Relaxed structures from a DFT study of the reaction O-InMe2* + O3 → O-InMe(CH2-OOOH)* (oxidant's insertion; following O-H* + InMe3 → O-InMe2* + CH4; the grafted In is bonded to one O and one OH of the surface) on α-cristobalite SiO2(101) with 4.9 single silanols per nm²

They can include metastable forms and reference structures, such as a clean host or a free molecule. Learned potentials proposed many of the starting structures, and made any amorphous part.

A slab (C2H21InO67Si32), relaxed in r2SCAN+rVV10 with the first 40 atoms held:
123
Lattice="12.8567 0 0 -2.0524 12.6918 0 0 0 25" pbc="T T F"
H 7.08 2.814 6
H 3.353 5.987 6
H -0.375 9.16 6
H 8.755 12.333 6
H 1.73 0.184 6.474
H 10.859 3.357 6.474
H 7.132 6.53 6.474
H 3.405 9.703 6.474
O 5.86 1.102 7.332
O 2.133 4.275 7.332
O 11.262 7.448 7.332
O 7.535 10.621 7.332
Si 6.589 2.542 7.355
Si 2.862 5.715 7.355
Si -0.866 8.888 7.355
Si 8.264 12.061 7.355
Si 2.254 0.294 7.843
O 9.266 0.518 7.774
Si 11.383 3.467 7.843
O 5.539 3.691 7.774
Si 7.656 6.64 7.843
O 1.812 6.864 7.774
Si 3.929 9.813 7.843
O 10.942 10.037 7.774
O 0 2.816 7.898
O 9.129 5.989 7.898
O 5.402 9.162 7.898
O 1.675 12.335 7.898
Si 5.232 0.017 8.345
O 2.383 1.84 8.29
Si 1.505 3.19 8.345
O 11.512 5.013 8.29
Si 10.634 6.363 8.345
O 7.785 8.186 8.29
Si 6.907 9.536 8.345
O 4.058 11.358 8.29
O 7.806 2.577 8.414
O 4.078 5.75 8.414
O 0.351 8.923 8.414
O 9.48 12.096 8.414
Si 5.382 4.895 8.845
Si 10.775 11.238 8.849
Si 9.103 1.717 8.853
O 10.407 2.671 8.866
O 6.681 5.853 8.862
Si 1.652 8.066 8.855
O 2.953 9.022 8.862
O -0.776 12.19 8.866
O 5.226 0.652 9.838
O 1.514 3.792 9.841
O 10.666 7.001 9.826
O 6.96 10.2 9.81
O 8.889 1.137 10.349
O 5.217 4.313 10.338
O 10.531 10.66 10.336
O 1.49 7.49 10.357
O 9.295 5.278 11.246
O 5.496 8.505 11.161
Si 6.284 9.914 11.235
O 1.72 11.692 11.242
Si 4.566 0.408 11.296
O 0.074 2.155 11.334
Si 0.881 3.561 11.305
Si 10.025 6.723 11.274
O -0.126 4.785 11.628
O 8.968 7.896 11.621
O 5.248 11.1 11.585
O 3.592 1.627 11.708
Si 9.406 1.297 11.875
Si 5.724 4.546 11.857
Si 1.973 7.713 11.89
Si 11.063 10.813 11.855
O -0.327 10.166 11.988
O 10.872 0.653 12.051
O 7.188 3.917 12.102
O 3.454 7.114 12.145
O 5.86 6.118 12.206
O 9.536 2.85 12.294
Si 5.009 7.479 12.324
O 2.076 9.277 12.267
O -1.656 12.368 12.286
O 5.754 0.379 12.41
Si 12.403 1.05 12.399
O 2.053 3.603 12.412
Si 8.738 4.252 12.378
O 11.189 6.78 12.397
O 7.433 9.918 12.373
Si 1.183 10.631 12.361
Si 8.747 9.045 12.741
Si 5.024 12.221 12.722
O 8.359 0.501 12.836
Si 3.408 2.806 12.822
O 4.664 3.82 12.814
Si -0.342 5.923 12.761
O 0.933 6.915 12.841
O 10.03 10.023 12.825
O 8.951 4.936 13.842
O 5.303 8.2 13.764
O 1.299 11.293 13.807
O 12.578 1.679 13.885
H 6.214 8.114 14.086
O 4.717 11.412 14.145
H 9.85 4.886 14.195
O -0.693 5.238 14.196
O 8.362 8.355 14.169
H 5.133 10.536 14.183
O 3.331 2.287 14.333
H 8.782 7.516 14.384
H 0.167 1.126 14.543
H -0.185 4.465 14.46
H 0.252 12.22 14.471
H 2.686 1.632 14.646
O 1.788 0.109 15.127
H 3.553 8.522 15.235
In 2.617 11.062 15.439
H 1.804 8.531 15.538
H 4.951 1.104 15.573
C 2.759 8.971 15.826
C 4.661 0.356 16.312
O 0.336 12.365 16.371
O 3.35 0.659 16.796
H 2.94 8.783 16.883
H 5.323 0.395 17.18
